Relaxed structures from a DFT study of Mn on Ni's site at the 1/2⟨110⟩ edge dislocation in Ni (Fm-3m)

They can include metastable forms and reference structures, such as a clean host or a free molecule. Learned potentials proposed many of the starting structures, and made any amorphous part.

The defect in the dipole's cell (MnNi743, net moment 472 μB), relaxed in RPBE with the first 504 atoms held:
744
Lattice="39.1815 0 0 0.065 24.6281 2.177 0 0 8.7077" pbc="T T T"
Ni 5.108 1.244 0.644
Ni 7.734 1.296 0.631
Ni 10.379 1.299 0.629
Ni 13.014 1.258 0.639
Ni 28.683 6.847 0.636
Ni 23.668 6.92 0.636
Ni 26.174 6.865 0.636
Ni 31.193 6.863 0.636
Ni 33.701 6.915 0.635
Ni 21.172 7.009 0.636
Ni 36.202 7.001 0.634
Ni 18.698 7.128 0.649
Ni 38.684 7.111 0.64
Ni 31.269 0.728 0.726
Ni 33.866 0.796 0.716
Ni 36.464 0.9 0.699
Ni 18.248 1.038 0.679
Ni 39.068 1.021 0.682
Ni 2.495 1.144 0.663
Ni 15.633 1.165 0.658
Ni 1.95 7.242 0.672
Ni 16.267 7.271 0.694
Ni 4.35 7.377 0.751
Ni 13.881 7.39 0.792
Ni 6.726 7.414 0.866
Ni 9.112 7.386 0.933
Ni 11.504 7.396 0.901
Ni 17.029 3.124 1.344
Ni 3.725 3.226 1.322
Ni 14.4 3.247 1.309
Ni 6.372 3.305 1.284
Ni 9.052 3.316 1.261
Ni 11.738 3.307 1.273
Ni 24.807 2.797 1.403
Ni 27.382 2.752 1.409
Ni 29.956 2.751 1.409
Ni 32.53 2.794 1.404
Ni 22.227 2.881 1.39
Ni 35.106 2.874 1.392
Ni 19.637 2.994 1.37
Ni 37.691 2.981 1.375
Ni 1.107 3.103 1.352
Ni 29.931 8.911 1.356
Ni 32.411 8.943 1.363
Ni 34.887 9.013 1.372
Ni 37.35 9.117 1.386
Ni 0.614 9.246 1.412
Ni 17.6 9.268 1.424
Ni 34.765 15.207 1.408
Ni 3.046 9.382 1.454
Ni 15.171 9.404 1.471
Ni 5.475 9.473 1.51
Ni 12.743 9.474 1.529
Ni 37.196 15.342 1.452
Ni 0.458 15.472 1.48
Ni 2.919 15.581 1.495
Ni 5.393 15.655 1.505
Ni 7.874 15.692 1.512
Ni 10.355 15.694 1.513
Ni 12.835 15.663 1.506
Ni 7.901 9.487 1.557
Ni 10.321 9.48 1.565
Ni 7.706 5.32 1.839
Ni 10.4 5.315 1.826
Ni 4.979 5.29 1.928
Ni 13.115 5.297 1.888
Ni 18.449 5.08 2.047
Ni 2.304 5.186 2.016
Ni 15.824 5.208 1.991
Ni 26.131 4.813 2.101
Ni 28.675 4.793 2.104
Ni 31.219 4.811 2.102
Ni 23.583 4.872 2.093
Ni 33.765 4.868 2.095
Ni 21.026 4.964 2.076
Ni 36.318 4.956 2.081
Ni 38.884 5.065 2.058
Ni 33.618 11.035 2.101
Ni 36.073 11.129 2.122
Ni 38.519 11.255 2.146
Ni 6.521 23.87 2.143
Ni 9.123 23.899 2.14
Ni 11.729 23.88 2.143
Ni 1.777 11.389 2.175
Ni 4.22 11.498 2.208
Ni 13.998 11.509 2.219
Ni 6.668 11.551 2.242
Ni 35.863 17.345 2.189
Ni 38.304 17.478 2.225
Ni 1.602 17.592 2.234
Ni 4.101 17.68 2.233
Ni 6.608 17.737 2.232
Ni 11.627 17.743 2.233
Ni 9.118 17.758 2.233
Ni 32.679 23.351 2.227
Ni 35.293 23.446 2.207
Ni 37.903 23.568 2.189
Ni 1.325 23.69 2.171
Ni 3.924 23.797 2.155
Ni 14.329 23.814 2.152
Ni 9.111 11.559 2.261
Ni 11.552 11.55 2.251
Ni 1.19 1.083 2.85
Ni 16.941 1.103 2.846
Ni 3.801 1.199 2.83
Ni 14.324 1.217 2.825
Ni 6.419 1.277 2.813
Ni 9.055 1.302 2.806
Ni 11.7 1.285 2.81
Ni 29.938 6.85 2.813
Ni 24.92 6.888 2.813
Ni 27.428 6.852 2.813
Ni 32.447 6.885 2.813
Ni 22.418 6.961 2.812
Ni 34.953 6.954 2.812
Ni 19.931 7.065 2.817
Ni 37.446 7.053 2.812
Ni 0.732 7.174 2.829
Ni 17.476 7.196 2.843
Ni 34.812 13.142 2.85
Ni 29.968 0.711 2.905
Ni 32.568 0.757 2.899
Ni 35.164 0.845 2.885
Ni 37.765 0.959 2.868
Ni 3.156 7.313 2.882
Ni 15.07 7.342 2.914
Ni 37.253 13.266 2.881
Ni 0.512 13.399 2.909
Ni 2.961 13.516 2.931
Ni 5.305 19.762 2.947
Ni 7.85 19.805 2.942
Ni 10.393 19.809 2.942
Ni 12.938 19.773 2.947
Ni 5.539 7.412 2.986
Ni 12.693 7.405 3.028
Ni 5.42 13.593 2.951
Ni 7.882 13.627 2.967
Ni 10.342 13.628 2.97
Ni 12.802 13.6 2.956
Ni 36.792 19.465 3.01
Ni 0.195 19.583 2.977
Ni 2.755 19.685 2.958
Ni 7.917 7.398 3.088
Ni 10.31 7.385 3.107
Ni 34.149 19.347 3.078
Ni 7.709 3.316 3.446
Ni 10.396 3.313 3.439
Ni 38.988 3.041 3.541
Ni 18.335 3.058 3.535
Ni 2.413 3.166 3.515
Ni 15.718 3.189 3.505
Ni 5.044 3.275 3.48
Ni 13.074 3.287 3.467
Ni 31.171 8.923 3.536
Ni 33.65 8.973 3.544
Ni 28.669 2.746 3.586
Ni 23.518 2.835 3.574
Ni 26.095 2.769 3.584
Ni 31.243 2.767 3.585
Ni 33.817 2.83 3.576
Ni 20.934 2.935 3.558
Ni 36.397 2.925 3.561
Ni 36.121 9.061 3.555
Ni 38.576 9.179 3.574
Ni 1.832 9.315 3.608
Ni 16.385 9.34 3.623
Ni 35.98 15.273 3.609
Ni 38.416 15.409 3.645
Ni 3.975 21.765 3.647
Ni 6.55 21.832 3.638
Ni 11.697 21.841 3.638
Ni 14.274 21.78 3.647
Ni 9.123 21.859 3.636
Ni 4.26 9.437 3.658
Ni 13.957 9.45 3.677
Ni 6.689 9.487 3.714
Ni 9.111 9.482 3.743
Ni 11.531 9.481 3.729
Ni 1.686 15.53 3.666
Ni 4.155 15.623 3.677
Ni 6.633 15.678 3.686
Ni 9.115 15.697 3.69
Ni 11.595 15.683 3.687
Ni 35.373 21.423 3.711
Ni 37.983 21.548 3.684
Ni 1.394 21.666 3.663
Ni 9.055 5.318 4.001
Ni 11.751 5.312 4.023
Ni 6.346 5.315 4.052
Ni 14.48 5.262 4.12
Ni 19.742 5.019 4.241
Ni 37.598 5.008 4.248
Ni 0.997 5.125 4.218
Ni 17.145 5.144 4.201
Ni 3.63 5.245 4.156
Ni 24.858 4.838 4.275
Ni 27.404 4.798 4.28
Ni 29.947 4.797 4.28
Ni 32.491 4.835 4.277
Ni 22.306 4.915 4.263
Ni 35.04 4.909 4.266
Ni 32.387 11.005 4.269
Ni 34.847 11.077 4.288
Ni 37.297 11.19 4.31
Ni 0.557 11.322 4.337
Ni 34.66 17.274 4.329
Ni 2.625 23.747 4.339
Ni 5.222 23.839 4.325
Ni 15.63 23.765 4.337
Ni 7.821 23.89 4.318
Ni 10.426 23.895 4.318
Ni 13.029 23.852 4.323
Ni 2.998 11.449 4.368
Ni 5.444 11.532 4.402
Ni 12.774 11.536 4.413
Ni 15.22 11.467 4.377
Ni 7.89 11.559 4.431
Ni 10.331 11.557 4.436
Ni 37.078 17.414 4.389
Ni 0.359 17.538 4.409
Ni 2.849 17.64 4.411
Ni 5.354 17.713 4.409
Ni 12.881 17.723 4.41
Ni 7.863 17.752 4.409
Ni 10.373 17.755 4.41
Ni 33.986 23.393 4.394
Ni 36.598 23.506 4.375
Ni 39.206 23.63 4.357
Ni 18.248 1.038 5.032
Ni 39.068 1.021 5.036
Ni 2.495 1.144 5.017
Ni 5.109 1.244 4.998
Ni 15.633 1.165 5.012
Ni 7.734 1.296 4.985
Ni 10.379 1.299 4.983
Ni 13.014 1.258 4.993
Ni 28.683 6.847 4.99
Ni 23.668 6.92 4.989
Ni 26.174 6.865 4.99
Ni 31.193 6.863 4.99
Ni 33.701 6.915 4.989
Ni 21.172 7.009 4.99
Ni 36.202 7.001 4.988
Ni 18.698 7.128 5.003
Ni 38.684 7.111 4.994
Ni 1.95 7.242 5.026
Ni 16.267 7.271 5.048
Ni 33.589 13.097 5.01
Ni 36.033 13.2 5.043
Ni 31.269 0.728 5.08
Ni 33.866 0.796 5.069
Ni 36.464 0.9 5.053
Ni 4.35 7.376 5.105
Ni 13.881 7.39 5.146
Ni 38.473 13.333 5.073
Ni 1.735 13.461 5.097
Ni 4.189 13.56 5.118
Ni 6.651 13.615 5.137
Ni 9.112 13.63 5.148
Ni 11.572 13.618 5.142
Ni 14.032 13.571 5.123
Ni 1.477 19.636 5.143
Ni 4.031 19.727 5.128
Ni 6.578 19.788 5.12
Ni 9.122 19.812 5.119
Ni 11.665 19.796 5.121
Ni 6.726 7.414 5.22
Ni 35.48 19.403 5.214
Ni 38.089 19.525 5.168
Ni 9.112 7.386 5.287
Ni 11.504 7.395 5.255
Ni 6.372 3.305 5.638
Ni 9.051 3.316 5.615
Ni 11.738 3.307 5.626
Ni 22.227 2.881 5.744
Ni 35.106 2.874 5.746
Ni 19.637 2.994 5.724
Ni 37.691 2.981 5.728
Ni 1.107 3.103 5.706
Ni 17.029 3.124 5.698
Ni 3.725 3.226 5.675
Ni 14.4 3.247 5.663
Ni 29.931 8.911 5.71
Ni 32.411 8.943 5.716
Ni 34.887 9.013 5.726
Ni 37.35 9.117 5.739
Ni 24.807 2.797 5.757
Ni 27.382 2.752 5.762
Ni 29.956 2.751 5.763
Ni 32.53 2.794 5.758
Ni 0.614 9.246 5.765
Ni 17.6 9.268 5.778
Ni 3.046 9.382 5.808
Ni 15.171 9.404 5.825
Ni 34.765 15.207 5.761
Ni 37.196 15.342 5.806
Ni 0.458 15.472 5.834
Ni 2.919 15.581 5.849
Ni 0.1 21.609 5.85
Ni 2.686 21.719 5.832
Ni 5.263 21.803 5.819
Ni 12.985 21.815 5.818
Ni 7.837 21.851 5.813
Ni 10.41 21.855 5.814
Ni 5.475 9.473 5.864
Ni 7.901 9.487 5.911
Ni 10.321 9.48 5.919
Ni 12.743 9.474 5.883
Ni 5.393 15.655 5.858
Ni 7.874 15.692 5.866
Ni 10.355 15.694 5.867
Ni 12.835 15.663 5.86
Ni 34.06 21.365 5.905
Ni 36.681 21.485 5.874
Ni 7.706 5.32 6.193
Ni 10.4 5.315 6.18
Ni 13.115 5.297 6.241
Ni 15.824 5.208 6.345
Ni 4.98 5.29 6.282
Ni 23.583 4.872 6.447
Ni 33.765 4.868 6.449
Ni 21.026 4.964 6.43
Ni 36.318 4.956 6.435
Ni 18.449 5.08 6.401
Ni 38.884 5.065 6.412
Ni 2.304 5.186 6.37
Ni 26.131 4.813 6.455
Ni 28.675 4.793 6.458
Ni 31.219 4.811 6.456
Ni 33.618 11.035 6.455
Ni 36.073 11.129 6.476
Ni 38.519 11.255 6.5
Ni 1.777 11.389 6.529
Ni 35.863 17.345 6.543
Ni 37.903 23.568 6.542
Ni 1.325 23.69 6.525
Ni 3.924 23.797 6.508
Ni 14.329 23.814 6.506
Ni 6.521 23.87 6.497
Ni 9.123 23.899 6.494
Ni 11.729 23.88 6.496
Ni 4.22 11.498 6.562
Ni 13.998 11.509 6.572
Ni 6.668 11.551 6.596
Ni 9.111 11.559 6.614
Ni 11.552 11.55 6.605
Ni 38.304 17.478 6.579
Ni 1.602 17.592 6.588
Ni 4.101 17.68 6.587
Ni 6.608 17.737 6.586
Ni 11.627 17.743 6.587
Ni 9.118 17.758 6.587
Ni 32.679 23.351 6.581
Ni 35.293 23.446 6.561
Ni 35.164 0.845 7.239
Ni 37.765 0.959 7.222
Ni 1.19 1.083 7.204
Ni 16.941 1.103 7.2
Ni 3.801 1.199 7.184
Ni 14.324 1.217 7.179
Ni 6.419 1.277 7.167
Ni 9.056 1.302 7.16
Ni 11.699 1.285 7.164
Ni 29.938 6.85 7.167
Ni 24.92 6.888 7.167
Ni 27.428 6.852 7.167
Ni 32.447 6.885 7.167
Ni 22.418 6.961 7.166
Ni 34.953 6.954 7.166
Ni 19.931 7.065 7.171
Ni 37.446 7.053 7.167
Ni 0.732 7.174 7.183
Ni 17.476 7.196 7.197
Ni 3.156 7.313 7.236
Ni 34.812 13.142 7.204
Ni 37.253 13.266 7.235
Ni 29.968 0.711 7.259
Ni 32.568 0.757 7.253
Ni 15.07 7.342 7.268
Ni 5.539 7.412 7.34
Ni 0.512 13.399 7.263
Ni 2.961 13.516 7.285
Ni 5.42 13.593 7.305
Ni 7.882 13.627 7.321
Ni 10.342 13.628 7.324
Ni 12.802 13.6 7.31
Ni 0.195 19.583 7.331
Ni 2.755 19.685 7.312
Ni 5.305 19.762 7.3
Ni 7.85 19.805 7.296
Ni 10.393 19.809 7.296
Ni 12.938 19.773 7.301
Ni 7.917 7.398 7.442
Ni 12.694 7.405 7.382
Ni 34.149 19.347 7.432
Ni 36.792 19.465 7.364
Ni 10.31 7.385 7.461
Ni 5.044 3.275 7.834
Ni 7.709 3.316 7.8
Ni 10.396 3.314 7.793
Ni 13.074 3.287 7.821
Ni 28.669 2.746 7.94
Ni 23.518 2.835 7.928
Ni 26.095 2.769 7.938
Ni 31.243 2.767 7.939
Ni 33.817 2.83 7.93
Ni 20.934 2.935 7.912
Ni 36.397 2.925 7.915
Ni 38.988 3.041 7.895
Ni 18.335 3.058 7.889
Ni 2.413 3.167 7.869
Ni 15.718 3.19 7.859
Ni 31.171 8.923 7.89
Ni 33.65 8.973 7.898
Ni 36.121 9.061 7.909
Ni 38.576 9.179 7.928
Ni 1.832 9.315 7.962
Ni 16.385 9.34 7.977
Ni 4.26 9.437 8.012
Ni 13.957 9.45 8.031
Ni 35.98 15.273 7.963
Ni 38.416 15.409 7.999
Ni 1.686 15.53 8.02
Ni 4.155 15.623 8.031
Ni 6.633 15.678 8.04
Ni 9.115 15.697 8.045
Ni 11.595 15.683 8.042
Ni 37.984 21.548 8.038
Ni 1.394 21.666 8.017
Ni 3.975 21.765 8.001
Ni 6.55 21.832 7.992
Ni 11.697 21.841 7.992
Ni 14.274 21.78 8.001
Ni 9.123 21.859 7.99
Ni 6.689 9.487 8.068
Ni 9.111 9.482 8.098
Ni 11.531 9.481 8.083
Ni 35.373 21.423 8.065
Ni 6.346 5.315 8.406
Ni 9.054 5.318 8.355
Ni 11.751 5.312 8.377
Ni 3.63 5.245 8.51
Ni 14.48 5.262 8.474
Ni 24.858 4.838 8.629
Ni 27.404 4.798 8.634
Ni 29.947 4.797 8.635
Ni 32.491 4.835 8.631
Ni 22.306 4.915 8.617
Ni 35.04 4.909 8.62
Ni 19.742 5.019 8.595
Ni 37.598 5.008 8.602
Ni 0.997 5.125 8.572
Ni 17.145 5.144 8.556
Ni 32.387 11.005 8.623
Ni 34.847 11.077 8.642
Ni 37.297 11.19 8.664
Ni 0.557 11.322 8.691
Ni 2.998 11.449 8.722
Ni 15.22 11.467 8.731
Ni 34.66 17.274 8.683
Ni 37.078 17.414 8.743
Ni 33.986 23.393 8.749
Ni 36.598 23.506 8.729
Ni 39.206 23.63 8.711
Ni 2.625 23.747 8.694
Ni 5.222 23.839 8.679
Ni 15.63 23.765 8.691
Ni 7.821 23.89 8.672
Ni 10.426 23.895 8.672
Ni 13.029 23.852 8.677
Ni 5.444 11.532 8.757
Ni 12.774 11.536 8.767
Ni 7.89 11.559 8.785
Ni 10.331 11.557 8.79
Ni 0.359 17.538 8.763
Ni 2.85 17.64 8.765
Ni 5.354 17.713 8.763
Ni 12.881 17.723 8.764
Ni 7.863 17.752 8.763
Ni 10.373 17.755 8.764
Ni 33.589 13.097 9.364
Ni 36.033 13.2 9.397
Ni 38.473 13.333 9.427
Ni 1.735 13.461 9.452
Ni 4.189 13.56 9.472
Ni 6.651 13.615 9.491
Ni 9.112 13.63 9.502
Ni 11.572 13.618 9.496
Ni 14.032 13.571 9.477
Ni 38.089 19.525 9.522
Ni 1.477 19.636 9.497
Ni 4.031 19.727 9.482
Ni 6.578 19.788 9.475
Ni 9.121 19.812 9.473
Ni 11.665 19.796 9.475
Ni 35.48 19.403 9.569
Ni 36.681 21.485 10.228
Ni 0.1 21.609 10.204
Ni 2.686 21.719 10.186
Ni 5.263 21.803 10.173
Ni 12.985 21.815 10.173
Ni 7.837 21.851 10.168
Ni 10.41 21.855 10.168
Ni 34.06 21.365 10.259
Ni 26.061 0.732 0.725
Ni 28.666 0.707 0.728
Ni 23.459 0.804 0.715
Ni 20.856 0.911 0.698
Ni 25.072 15.126 1.345
Ni 24.97 8.946 1.364
Ni 27.45 8.912 1.357
Ni 22.498 9.019 1.376
Ni 20.04 9.13 1.393
Ni 32.337 15.126 1.351
Ni 22.632 15.201 1.403
Ni 20.206 15.35 1.45
Ni 17.766 15.487 1.479
Ni 15.307 15.594 1.495
Ni 28.714 17.219 1.934
Ni 26.33 17.201 1.977
Ni 31.096 17.194 1.988
Ni 23.775 11.04 2.104
Ni 26.235 10.988 2.084
Ni 28.695 10.974 2.075
Ni 31.156 10.986 2.083
Ni 21.322 11.137 2.127
Ni 33.469 17.216 2.102
Mn 23.94 17.252 2.097
Ni 18.879 11.272 2.152
Ni 16.441 11.409 2.183
Ni 21.53 17.348 2.188
Ni 19.098 17.492 2.224
Ni 16.628 17.608 2.233
Ni 14.133 17.693 2.233
Ni 27.407 23.312 2.239
Ni 30.051 23.307 2.239
Ni 24.772 23.36 2.227
Ni 22.152 23.458 2.208
Ni 19.539 23.582 2.188
Ni 16.931 23.709 2.169
Ni 27.478 13.048 2.789
Ni 29.919 13.045 2.789
Ni 25.034 13.07 2.816
Ni 32.365 13.066 2.815
Ni 27.362 0.713 2.904
Ni 24.759 0.762 2.898
Ni 22.159 0.854 2.884
Ni 19.553 0.974 2.866
Ni 22.588 13.146 2.852
Ni 20.15 13.278 2.883
Ni 17.709 13.417 2.911
Ni 15.26 13.531 2.935
Ni 20.639 19.479 3.019
Ni 18.049 19.599 2.981
Ni 15.487 19.701 2.959
Ni 23.289 19.383 3.107
Ni 26.01 19.293 3.184
Ni 28.72 19.287 3.22
Ni 31.425 19.287 3.182
Ni 26.209 8.925 3.537
Ni 28.69 8.908 3.532
Ni 23.733 8.978 3.547
Ni 26.278 15.125 3.498
Ni 28.701 15.122 3.478
Ni 31.122 15.117 3.501
Ni 21.267 9.071 3.56
Ni 18.818 9.197 3.583
Ni 23.852 15.154 3.564
Ni 33.551 15.156 3.557
Ni 21.428 15.284 3.608
Ni 18.991 15.424 3.644
Ni 16.54 15.546 3.665
Ni 14.072 15.634 3.678
Ni 32.738 21.32 3.747
Ni 22.057 21.443 3.718
Ni 19.45 21.563 3.686
Ni 16.856 21.683 3.663
Ni 24.713 21.335 3.751
Ni 27.382 21.292 3.78
Ni 30.069 21.288 3.779
Ni 27.513 17.216 4.123
Ni 29.903 17.21 4.126
Ni 25.133 17.195 4.228
Ni 32.281 17.189 4.22
Ni 25.004 11.009 4.27
Ni 27.465 10.978 4.254
Ni 29.925 10.976 4.254
Ni 22.547 11.083 4.292
Ni 20.1 11.204 4.316
Ni 17.66 11.342 4.344
Ni 22.739 17.286 4.338
Ni 20.328 17.427 4.388
Ni 17.87 17.554 4.409
Ni 15.383 17.654 4.411
Ni 26.087 23.328 4.411
Ni 28.728 23.303 4.417
Ni 31.367 23.322 4.411
Ni 23.461 23.402 4.395
Ni 20.843 23.521 4.376
Ni 18.233 23.647 4.356
Ni 28.699 13.045 4.962
Ni 23.811 13.098 5.015
Ni 26.256 13.056 4.976
Ni 31.141 13.051 4.976
Ni 21.369 13.211 5.045
Ni 26.06 0.732 5.079
Ni 28.665 0.706 5.082
Ni 23.459 0.803 5.068
Ni 20.857 0.91 5.052
Ni 18.93 13.348 5.075
Ni 16.486 13.478 5.1
Ni 14.212 19.742 5.129
Ni 16.766 19.653 5.145
Ni 21.949 19.418 5.229
Ni 19.339 19.541 5.174
Ni 24.652 19.316 5.319
Ni 32.792 19.306 5.309
Ni 27.373 19.289 5.388
Ni 30.069 19.285 5.388
Ni 24.97 8.947 5.718
Ni 27.449 8.913 5.71
Ni 22.498 9.02 5.73
Ni 20.04 9.131 5.747
Ni 25.068 15.131 5.708
Ni 27.492 15.123 5.659
Ni 29.912 15.118 5.661
Ni 32.336 15.127 5.705
Ni 22.639 15.214 5.764
Ni 20.209 15.353 5.804
Ni 17.767 15.488 5.833
Ni 15.308 15.595 5.849
Ni 15.563 21.736 5.831
Ni 26.042 21.303 5.943
Ni 31.408 21.295 5.942
Ni 23.382 21.373 5.906
Ni 20.754 21.499 5.879
Ni 18.151 21.626 5.852
Ni 28.725 21.288 5.961
Ni 26.322 17.204 6.339
Ni 28.708 17.22 6.287
Ni 31.094 17.194 6.341
Ni 26.235 10.99 6.438
Ni 28.695 10.974 6.428
Ni 31.156 10.986 6.437
Ni 23.938 17.224 6.448
Ni 23.775 11.04 6.459
Ni 21.322 11.14 6.48
Ni 18.879 11.271 6.506
Ni 16.441 11.409 6.537
Ni 33.469 17.216 6.456
Ni 21.538 17.352 6.537
Ni 19.538 23.583 6.543
Ni 16.93 23.709 6.523
Ni 19.105 17.492 6.578
Ni 16.63 17.608 6.587
Ni 14.133 17.693 6.587
Ni 27.405 23.31 6.592
Ni 30.05 23.306 6.592
Ni 24.772 23.358 6.579
Ni 22.154 23.455 6.562
Ni 27.479 13.048 7.142
Ni 29.92 13.045 7.142
Ni 22.158 0.854 7.238
Ni 19.553 0.973 7.219
Ni 22.589 13.15 7.206
Ni 25.035 13.072 7.172
Ni 32.365 13.067 7.169
Ni 20.148 13.276 7.236
Ni 27.363 0.714 7.258
Ni 24.759 0.762 7.252
Ni 17.708 13.416 7.265
Ni 15.26 13.53 7.288
Ni 18.05 19.599 7.335
Ni 15.488 19.701 7.313
Ni 23.299 19.356 7.445
Ni 20.642 19.476 7.375
Ni 26.024 19.3 7.537
Ni 31.426 19.287 7.536
Ni 28.721 19.288 7.574
Ni 28.703 15.122 7.832
Ni 26.209 8.925 7.89
Ni 28.69 8.908 7.886
Ni 23.733 8.978 7.9
Ni 21.267 9.071 7.914
Ni 18.817 9.197 7.937
Ni 26.284 15.123 7.855
Ni 31.123 15.117 7.855
Ni 23.854 15.165 7.913
Ni 33.551 15.156 7.91
Ni 21.422 15.276 7.96
Ni 18.989 15.422 7.997
Ni 16.539 15.546 8.019
Ni 14.072 15.634 8.032
Ni 19.452 21.562 8.041
Ni 16.856 21.683 8.017
Ni 24.708 21.336 8.098
Ni 27.383 21.295 8.134
Ni 30.069 21.288 8.133
Ni 32.739 21.32 8.101
Ni 22.069 21.43 8.069
Ni 27.513 17.216 8.476
Ni 29.904 17.211 8.479
Ni 25.005 11.008 8.624
Ni 27.465 10.977 8.608
Ni 29.925 10.976 8.608
Ni 22.547 11.082 8.646
Ni 25.133 17.209 8.552
Ni 32.282 17.189 8.573
Ni 20.099 11.201 8.669
Ni 17.66 11.342 8.698
Ni 22.739 17.273 8.664
Ni 20.327 17.422 8.74
Ni 23.461 23.403 8.749
Ni 20.846 23.517 8.729
Ni 18.234 23.647 8.71
Ni 17.871 17.553 8.761
Ni 15.383 17.654 8.764
Ni 26.086 23.329 8.765
Ni 28.728 23.303 8.77
Ni 31.367 23.322 8.765
Ni 26.26 13.05 9.329
Ni 28.7 13.044 9.315
Ni 31.142 13.05 9.33
Ni 23.811 13.1 9.365
Ni 21.365 13.2 9.397
Ni 18.928 13.347 9.428
Ni 16.485 13.478 9.454
Ni 19.342 19.538 9.528
Ni 14.212 19.741 9.483
Ni 16.768 19.653 9.499
Ni 21.966 19.407 9.583
Ni 24.672 19.341 9.663
Ni 27.377 19.292 9.745
Ni 30.069 19.285 9.742
Ni 32.792 19.306 9.662
Ni 27.496 15.118 10.013
Ni 29.913 15.118 10.015
Ni 20.758 21.495 10.23
Ni 18.152 21.625 10.205
Ni 15.564 21.736 10.185
Ni 26.048 21.311 10.302
Ni 28.727 21.29 10.315
Ni 31.408 21.295 10.296
Ni 23.384 21.38 10.263
